Relaxed structures from a DFT study of EtSH adsorbed on Co(0001), with a full layer of H in fcc hollows

They can include metastable forms and reference structures, such as a clean host or a free molecule. Learned potentials proposed many of the starting structures, and made any amorphous part.

A slab (C2Co64H22S, net moment 115.7 μB), relaxed in r2SCAN+rVV10 with the first 32 atoms held:
89
Lattice="9.8533 0 0 -4.9267 8.5332 0 0 0 28" pbc="T T F"
Co 0 1.422 5
Co 2.463 1.422 5
Co 4.927 1.422 5
Co 7.39 1.422 5
Co -1.232 3.555 5
Co 1.232 3.555 5
Co 3.695 3.555 5
Co 6.158 3.555 5
Co -2.463 5.689 5
Co 0 5.689 5
Co 2.463 5.689 5
Co 4.927 5.689 5
Co -3.695 7.822 5
Co -1.232 7.822 5
Co 1.232 7.822 5
Co 3.695 7.822 5
Co 1.232 0.711 7.001
Co 3.695 0.711 7.001
Co 6.158 0.711 7.001
Co 8.622 0.711 7.001
Co 0 2.844 7.001
Co 2.463 2.844 7.001
Co 4.927 2.844 7.001
Co 7.39 2.844 7.001
Co -1.232 4.978 7.001
Co 1.232 4.978 7.001
Co 3.695 4.978 7.001
Co 6.158 4.978 7.001
Co -2.463 7.111 7.001
Co 0 7.111 7.001
Co 2.463 7.111 7.001
Co 4.927 7.111 7.001
Co -0.025 1.436 9.054
Co 2.438 1.436 9.053
Co 4.903 1.436 9.053
Co 7.366 1.437 9.054
Co -1.257 3.569 9.054
Co 1.207 3.569 9.052
Co 3.671 3.57 9.054
Co 6.133 3.569 9.053
Co -2.488 5.701 9.052
Co -0.025 5.702 9.055
Co 2.439 5.702 9.055
Co 4.902 5.703 9.054
Co -3.72 7.836 9.053
Co -1.256 7.836 9.051
Co 1.207 7.836 9.054
Co 3.67 7.836 9.053
Co 1.205 0.723 11.032
Co 3.675 0.728 11.032
Co 6.136 0.724 11.034
Co 8.595 0.726 11.037
Co -0.03 2.862 11.033
Co 2.445 2.861 11.034
Co 4.899 2.856 11.037
Co 7.369 2.857 11.038
Co -1.255 4.99 11.037
Co 1.208 4.99 11.039
Co 3.671 4.993 11.037
Co 6.134 4.989 11.033
Co -2.485 7.119 11.028
Co -0.023 7.123 11.035
Co 2.44 7.124 11.039
Co 4.899 7.123 11.034
H 2.457 0.004 11.936
H 1.208 2.163 11.938
H 4.905 0.013 11.954
H 7.368 0.011 11.964
H 9.822 0.004 11.955
H 3.67 2.14 11.971
H 6.138 2.146 11.96
H 8.605 2.142 11.967
H -0.022 4.278 11.965
H 2.443 4.277 11.965
H 4.906 4.277 11.961
H 7.369 4.28 11.963
H -1.251 6.41 11.96
H 1.21 6.412 11.965
H 3.675 6.412 11.967
H 6.133 6.413 11.95
H -2.75 7.167 13.9
H 2.44 1.362 14.044
H -0.547 8.292 14.378
S 1.561 0.753 14.859
C -2.554 7.657 14.858
H -0.643 6.707 15.148
C -1.067 7.714 15.146
H -3.086 7.09 15.625
H -0.869 8.18 16.111

A slab (C2Co64H22S, net moment 115.7 μB), relaxed in r2SCAN+rVV10 with the first 32 atoms held:
89
Lattice="9.8533 0 0 -4.9267 8.5332 0 0 0 28" pbc="T T F"
Co 0 1.422 5
Co 2.463 1.422 5
Co 4.927 1.422 5
Co 7.39 1.422 5
Co -1.232 3.555 5
Co 1.232 3.555 5
Co 3.695 3.555 5
Co 6.158 3.555 5
Co -2.463 5.689 5
Co 0 5.689 5
Co 2.463 5.689 5
Co 4.927 5.689 5
Co -3.695 7.822 5
Co -1.232 7.822 5
Co 1.232 7.822 5
Co 3.695 7.822 5
Co 1.232 0.711 7.001
Co 3.695 0.711 7.001
Co 6.158 0.711 7.001
Co 8.622 0.711 7.001
Co 0 2.844 7.001
Co 2.463 2.844 7.001
Co 4.927 2.844 7.001
Co 7.39 2.844 7.001
Co -1.232 4.978 7.001
Co 1.232 4.978 7.001
Co 3.695 4.978 7.001
Co 6.158 4.978 7.001
Co -2.463 7.111 7.001
Co 0 7.111 7.001
Co 2.463 7.111 7.001
Co 4.927 7.111 7.001
Co -0.025 1.436 9.054
Co 2.438 1.437 9.053
Co 4.902 1.436 9.053
Co 7.366 1.437 9.053
Co -1.256 3.569 9.054
Co 1.207 3.569 9.053
Co 3.67 3.569 9.053
Co 6.134 3.57 9.055
Co -2.488 5.703 9.054
Co -0.025 5.703 9.05
Co 2.44 5.703 9.053
Co 4.903 5.703 9.053
Co -3.72 7.837 9.053
Co -1.257 7.837 9.052
Co 1.208 7.837 9.053
Co 3.671 7.836 9.054
Co 1.206 0.723 11.038
Co 3.669 0.725 11.033
Co 6.135 0.728 11.035
Co 8.599 0.726 11.037
Co -0.025 2.856 11.034
Co 2.438 2.862 11.037
Co 4.905 2.858 11.036
Co 7.367 2.858 11.039
Co -1.256 4.991 11.034
Co 1.21 4.985 11.03
Co 3.672 4.987 11.034
Co 6.134 4.992 11.039
Co -2.489 7.125 11.036
Co -0.03 7.127 11.027
Co 2.44 7.128 11.032
Co 4.908 7.126 11.034
H 1.197 6.403 11.932
H 3.69 6.405 11.944
H 2.444 0.011 11.963
H 4.91 0.016 11.952
H 7.366 0.025 11.957
H 9.828 0.008 11.965
H 1.21 2.145 11.962
H 3.673 2.144 11.958
H 6.138 2.144 11.965
H 8.602 2.147 11.965
H -0.018 4.278 11.954
H 2.443 4.284 11.969
H 4.905 4.279 11.964
H 7.37 4.278 11.965
H -1.255 6.412 11.957
H 6.139 6.412 11.966
H 0.091 7.312 13.883
H 2.283 5.679 14.042
H -0.101 4.846 14.367
C 0.395 6.892 14.845
S 2.209 6.738 14.869
C -0.334 5.594 15.128
H -1.415 5.757 15.113
H 0.18 7.644 15.608
H -0.055 5.186 16.1

A slab (C2Co64H22S, net moment 115.7 μB), relaxed in r2SCAN+rVV10 with the first 32 atoms held:
89
Lattice="9.8533 0 0 -4.9267 8.5332 0 0 0 28" pbc="T T F"
Co 0 1.422 5
Co 2.463 1.422 5
Co 4.927 1.422 5
Co 7.39 1.422 5
Co -1.232 3.555 5
Co 1.232 3.555 5
Co 3.695 3.555 5
Co 6.158 3.555 5
Co -2.463 5.689 5
Co 0 5.689 5
Co 2.463 5.689 5
Co 4.927 5.689 5
Co -3.695 7.822 5
Co -1.232 7.822 5
Co 1.232 7.822 5
Co 3.695 7.822 5
Co 1.232 0.711 7.001
Co 3.695 0.711 7.001
Co 6.158 0.711 7.001
Co 8.622 0.711 7.001
Co 0 2.844 7.001
Co 2.463 2.844 7.001
Co 4.927 2.844 7.001
Co 7.39 2.844 7.001
Co -1.232 4.978 7.001
Co 1.232 4.978 7.001
Co 3.695 4.978 7.001
Co 6.158 4.978 7.001
Co -2.463 7.111 7.001
Co 0 7.111 7.001
Co 2.463 7.111 7.001
Co 4.927 7.111 7.001
Co -0.025 1.436 9.053
Co 2.439 1.436 9.052
Co 4.903 1.437 9.052
Co 7.366 1.437 9.054
Co -1.256 3.569 9.055
Co 1.207 3.569 9.054
Co 3.671 3.569 9.053
Co 6.134 3.57 9.054
Co -2.488 5.702 9.054
Co -0.025 5.702 9.055
Co 2.439 5.703 9.055
Co 4.902 5.702 9.054
Co -3.72 7.836 9.052
Co -1.256 7.835 9.053
Co 1.207 7.836 9.054
Co 3.67 7.836 9.053
Co 1.206 0.728 11.03
Co 3.673 0.725 11.027
Co 6.137 0.725 11.035
Co 8.596 0.725 11.035
Co -0.024 2.857 11.038
Co 2.438 2.858 11.033
Co 4.906 2.86 11.036
Co 7.366 2.857 11.037
Co -1.255 4.992 11.039
Co 1.208 4.991 11.036
Co 3.673 4.99 11.038
Co 6.133 4.991 11.039
Co -2.486 7.12 11.033
Co -0.025 7.121 11.037
Co 2.439 7.125 11.038
Co 4.901 7.12 11.03
H 2.443 0.011 11.939
H 9.828 0.007 11.946
H 3.676 2.147 11.948
H 4.909 0.008 11.952
H 7.371 0.012 11.965
H 1.212 2.148 11.962
H 6.134 2.144 11.965
H 8.603 2.144 11.965
H -0.02 4.277 11.963
H 2.444 4.279 11.96
H 4.905 4.278 11.968
H 7.369 4.28 11.963
H -1.249 6.412 11.968
H 1.21 6.412 11.963
H 3.674 6.41 11.962
H 6.135 6.412 11.959
H 3.69 0.612 13.897
H 0.988 0.836 14.053
H 2.559 2.843 14.265
C 3.231 0.876 14.853
S 1.606 0.065 14.966
C 3.179 2.38 15.037
H 4.183 2.807 14.957
H 3.825 0.4 15.636
H 2.761 2.645 16.008

A slab (C2Co64H22S, net moment 115.7 μB), relaxed in r2SCAN+rVV10 with the first 32 atoms held:
89
Lattice="9.8533 0 0 -4.9267 8.5332 0 0 0 28" pbc="T T F"
Co 0 1.422 5
Co 2.463 1.422 5
Co 4.927 1.422 5
Co 7.39 1.422 5
Co -1.232 3.555 5
Co 1.232 3.555 5
Co 3.695 3.555 5
Co 6.158 3.555 5
Co -2.463 5.689 5
Co 0 5.689 5
Co 2.463 5.689 5
Co 4.927 5.689 5
Co -3.695 7.822 5
Co -1.232 7.822 5
Co 1.232 7.822 5
Co 3.695 7.822 5
Co 1.232 0.711 7.001
Co 3.695 0.711 7.001
Co 6.158 0.711 7.001
Co 8.622 0.711 7.001
Co 0 2.844 7.001
Co 2.463 2.844 7.001
Co 4.927 2.844 7.001
Co 7.39 2.844 7.001
Co -1.232 4.978 7.001
Co 1.232 4.978 7.001
Co 3.695 4.978 7.001
Co 6.158 4.978 7.001
Co -2.463 7.111 7.001
Co 0 7.111 7.001
Co 2.463 7.111 7.001
Co 4.927 7.111 7.001
Co -0.025 1.437 9.054
Co 2.438 1.437 9.054
Co 4.901 1.437 9.051
Co 7.366 1.437 9.053
Co -1.256 3.57 9.055
Co 1.206 3.57 9.055
Co 3.669 3.571 9.053
Co 6.134 3.571 9.052
Co -2.487 5.704 9.053
Co -0.025 5.703 9.054
Co 2.438 5.703 9.054
Co 4.901 5.704 9.053
Co -3.72 7.836 9.055
Co -1.257 7.837 9.053
Co 1.206 7.835 9.052
Co 3.67 7.837 9.053
Co 1.207 0.725 11.036
Co 3.67 0.728 11.034
Co 6.134 0.722 11.025
Co 8.6 0.728 11.037
Co -0.025 2.858 11.039
Co 2.439 2.859 11.037
Co 4.898 2.859 11.03
Co 7.37 2.859 11.033
Co -1.256 4.993 11.038
Co 1.206 4.993 11.037
Co 3.67 4.993 11.035
Co 6.135 4.995 11.031
Co -2.486 7.125 11.038
Co -0.025 7.121 11.035
Co 2.439 7.123 11.034
Co 4.902 7.125 11.037
H 4.903 0.009 11.948
H 6.132 2.142 11.936
H 2.442 0.012 11.961
H 7.374 0.013 11.952
H 9.831 0.013 11.963
H 1.212 2.146 11.963
H 3.676 2.148 11.963
H 8.604 2.142 11.967
H -0.023 4.278 11.964
H 2.442 4.279 11.962
H 4.908 4.282 11.951
H 7.367 4.286 11.957
H -1.252 6.413 11.968
H 1.21 6.416 11.965
H 3.673 6.411 11.963
H 6.138 6.413 11.962
H 6.217 0.664 13.89
H 5.093 3.13 14.052
H 3.738 0.969 14.27
C 5.82 1.007 14.848
C 4.388 0.547 15.04
S 6.035 2.811 14.959
H -0.6 7.991 14.967
H 6.472 0.61 15.628
H 4.002 0.856 16.012

A slab (C2Co64H22S, net moment 114.8 μB), relaxed in r2SCAN+rVV10 with the first 32 atoms held:
89
Lattice="9.8533 0 0 -4.9267 8.5332 0 0 0 28" pbc="T T F"
Co 0 1.422 5
Co 2.463 1.422 5
Co 4.927 1.422 5
Co 7.39 1.422 5
Co -1.232 3.555 5
Co 1.232 3.555 5
Co 3.695 3.555 5
Co 6.158 3.555 5
Co -2.463 5.689 5
Co 0 5.689 5
Co 2.463 5.689 5
Co 4.927 5.689 5
Co -3.695 7.822 5
Co -1.232 7.822 5
Co 1.232 7.822 5
Co 3.695 7.822 5
Co 1.232 0.711 7.001
Co 3.695 0.711 7.001
Co 6.158 0.711 7.001
Co 8.622 0.711 7.001
Co 0 2.844 7.001
Co 2.463 2.844 7.001
Co 4.927 2.844 7.001
Co 7.39 2.844 7.001
Co -1.232 4.978 7.001
Co 1.232 4.978 7.001
Co 3.695 4.978 7.001
Co 6.158 4.978 7.001
Co -2.463 7.111 7.001
Co 0 7.111 7.001
Co 2.463 7.111 7.001
Co 4.927 7.111 7.001
Co -0.04 1.423 9.018
Co 2.481 1.439 9.037
Co 4.923 1.425 9.038
Co -1.263 3.577 9.04
Co 1.235 3.592 9.037
Co 6.144 3.569 9.046
Co -2.483 5.698 9.049
Co -0.03 5.701 9.046
Co 2.445 5.714 9.037
Co 4.914 5.701 9.047
Co -3.71 7.815 9.038
Co -1.253 7.821 9.047
Co 7.372 1.434 9.055
Co 3.668 3.56 9.06
Co 1.214 7.831 9.058
Co 3.675 7.831 9.056
H 1.302 2.187 10.194
Co 1.191 0.655 10.973
Co 3.7 0.691 11.006
Co 8.618 0.722 11.046
Co 4.921 2.842 10.99
Co -0.075 2.871 10.977
Co -1.266 4.995 11.04
Co 1.196 5.028 11.003
Co 3.673 5.009 10.992
Co 6.145 4.99 11.014
Co -2.484 7.109 11.032
Co 2.443 7.115 11.046
Co 6.13 0.726 11.051
Co 7.347 2.845 11.067
Co -0.011 7.131 11.064
Co 4.884 7.12 11.072
Co 2.402 2.833 11.339
H 2.443 0.024 11.927
H 7.37 0.008 11.949
H 3.752 2.117 11.945
H -0.015 4.292 11.925
H 4.896 4.266 11.881
H 2.457 4.361 11.939
H 4.922 -0.001 12.004
H 9.835 0.024 12.004
H 6.135 2.135 11.996
H 8.592 2.13 11.972
H 7.363 4.272 11.969
H -1.245 6.413 11.97
H 1.214 6.423 11.992
H 3.665 6.415 11.993
H 6.129 6.397 11.957
S 1.59 2.448 13.543
H 4.135 4.03 13.924
H 2.376 1.475 14.05
H 1.722 4.686 14.223
C 2.126 3.78 14.682
C 3.625 3.866 14.873
H 4.019 2.95 15.318
H 3.866 4.698 15.539
H 1.599 3.614 15.623

A slab (C2Co64H22S, net moment 98.7 μB), relaxed in rev-vdW-DF2 with the first 32 atoms held:
89
Lattice="9.8918 0 0 -4.9459 8.5665 0 0 0 28.1092" pbc="T T F"
Co 0 1.428 5.019
Co 2.473 1.428 5.019
Co 4.946 1.428 5.019
Co 7.419 1.428 5.019
Co -1.237 3.569 5.019
Co 1.237 3.569 5.019
Co 3.709 3.569 5.019
Co 6.182 3.569 5.019
Co -2.473 5.711 5.019
Co 0 5.711 5.019
Co 2.473 5.711 5.019
Co 4.946 5.711 5.019
Co -3.709 7.853 5.019
Co -1.237 7.853 5.019
Co 1.237 7.853 5.019
Co 3.709 7.853 5.019
Co 1.237 0.714 7.028
Co 3.709 0.714 7.028
Co 6.182 0.714 7.028
Co 8.656 0.714 7.028
Co 0 2.855 7.028
Co 2.473 2.855 7.028
Co 4.946 2.855 7.028
Co 7.419 2.855 7.028
Co -1.237 4.997 7.028
Co 1.237 4.997 7.028
Co 3.709 4.997 7.028
Co 6.182 4.997 7.028
Co -2.473 7.139 7.028
Co 0 7.139 7.028
Co 2.473 7.139 7.028
Co 4.946 7.139 7.028
Co -0.001 1.428 9.048
Co 2.471 1.429 9.048
Co 4.944 1.429 9.047
Co 7.418 1.429 9.048
Co -1.238 3.57 9.048
Co 1.235 3.569 9.046
Co 3.708 3.57 9.047
Co 6.181 3.57 9.049
Co -2.475 5.712 9.048
Co -0.002 5.712 9.046
Co 2.472 5.712 9.048
Co 4.945 5.712 9.048
Co -3.711 7.854 9.047
Co -1.239 7.854 9.045
Co 1.236 7.854 9.048
Co 3.708 7.854 9.05
Co 1.233 0.714 11.031
Co 3.706 0.716 11.027
Co 6.183 0.716 11.029
Co 8.653 0.716 11.031
Co -0.002 2.856 11.029
Co 2.471 2.857 11.03
Co 4.944 2.856 11.03
Co 7.417 2.857 11.031
Co -1.239 4.998 11.028
Co 1.233 4.996 11.024
Co 3.71 4.998 11.027
Co 6.181 4.998 11.031
Co -2.477 7.141 11.028
Co -0.005 7.141 11.022
Co 2.472 7.142 11.034
Co 4.946 7.14 11.029
H 4.944 0.005 11.943
H -0.002 4.287 11.95
H 2.467 4.29 11.949
H -1.243 6.428 11.946
H 1.219 6.421 11.934
H 3.717 6.423 11.947
H 2.469 0.002 11.953
H 7.411 0.012 11.956
H 9.884 0 11.954
H 1.231 2.144 11.953
H 3.703 2.143 11.952
H 6.177 2.143 11.954
H 8.651 2.146 11.954
H 4.939 4.287 11.954
H 7.415 4.287 11.954
H 6.178 6.429 11.954
H 0.118 7.35 13.885
H 2.22 5.59 14.056
H -0.228 4.904 14.43
S 2.219 6.672 14.873
C 0.408 6.934 14.862
C -0.4 5.687 15.185
H -1.476 5.92 15.184
H 0.246 7.722 15.613
H -0.129 5.278 16.168

A slab (C2Co64H22S, net moment 100.5 μB), relaxed in vdW-DF2 with the first 32 atoms held:
89
Lattice="10.2031 0 0 -5.1016 8.8362 0 0 0 28.994" pbc="T T F"
Co 0 1.472 5.178
Co 2.55 1.472 5.178
Co 5.102 1.472 5.178
Co 7.652 1.472 5.178
Co -1.276 3.681 5.178
Co 1.276 3.681 5.178
Co 3.826 3.681 5.178
Co 6.377 3.681 5.178
Co -2.55 5.891 5.178
Co 0 5.891 5.178
Co 2.55 5.891 5.178
Co 5.102 5.891 5.178
Co -3.826 8.1 5.178
Co -1.276 8.1 5.178
Co 1.276 8.1 5.178
Co 3.826 8.1 5.178
Co 1.276 0.736 7.25
Co 3.826 0.736 7.25
Co 6.377 0.736 7.25
Co 8.928 0.736 7.25
Co 0 2.945 7.25
Co 2.55 2.945 7.25
Co 5.102 2.945 7.25
Co 7.652 2.945 7.25
Co -1.276 5.155 7.25
Co 1.276 5.155 7.25
Co 3.826 5.155 7.25
Co 6.377 5.155 7.25
Co -2.55 7.363 7.25
Co 0 7.363 7.25
Co 2.55 7.363 7.25
Co 5.102 7.363 7.25
Co -0.003 1.474 9.334
Co 2.547 1.475 9.333
Co 5.098 1.475 9.333
Co 7.65 1.475 9.333
Co -1.279 3.683 9.333
Co 1.272 3.683 9.332
Co 3.823 3.683 9.333
Co 6.374 3.683 9.334
Co -2.554 5.893 9.333
Co -0.003 5.892 9.33
Co 2.548 5.892 9.332
Co 5.099 5.892 9.333
Co -3.829 8.102 9.333
Co -1.28 8.102 9.331
Co 1.273 8.102 9.331
Co 3.824 8.102 9.332
Co 1.27 0.739 11.381
Co 3.821 0.74 11.379
Co 6.373 0.741 11.377
Co 8.923 0.74 11.38
Co -0.005 2.947 11.38
Co 2.545 2.949 11.38
Co 5.097 2.948 11.381
Co 7.648 2.948 11.381
Co -1.281 5.156 11.377
Co 1.271 5.155 11.374
Co 3.821 5.156 11.38
Co 6.372 5.157 11.381
Co -2.557 7.367 11.38
Co -0.008 7.367 11.37
Co 2.547 7.368 11.375
Co 5.098 7.367 11.379
H 2.543 0.005 12.273
H 5.094 0.005 12.264
H 7.641 0.007 12.269
H 10.194 0.003 12.273
H 1.266 2.214 12.273
H 3.817 2.213 12.272
H 6.369 2.214 12.273
H 8.919 2.215 12.274
H -0.008 4.424 12.268
H 2.541 4.426 12.274
H 5.092 4.424 12.273
H 7.645 4.423 12.273
H -1.284 6.632 12.267
H 1.262 6.63 12.253
H 3.821 6.63 12.265
H 6.369 6.633 12.273
H 0.115 7.619 14.404
H 2.67 6.68 14.548
H 0.519 5.136 14.781
C 0.458 7.234 15.365
H -1.025 5.657 15.463
C 0.061 5.764 15.549
S 2.286 7.552 15.506
H 0.023 7.861 16.146
H 0.372 5.391 16.525
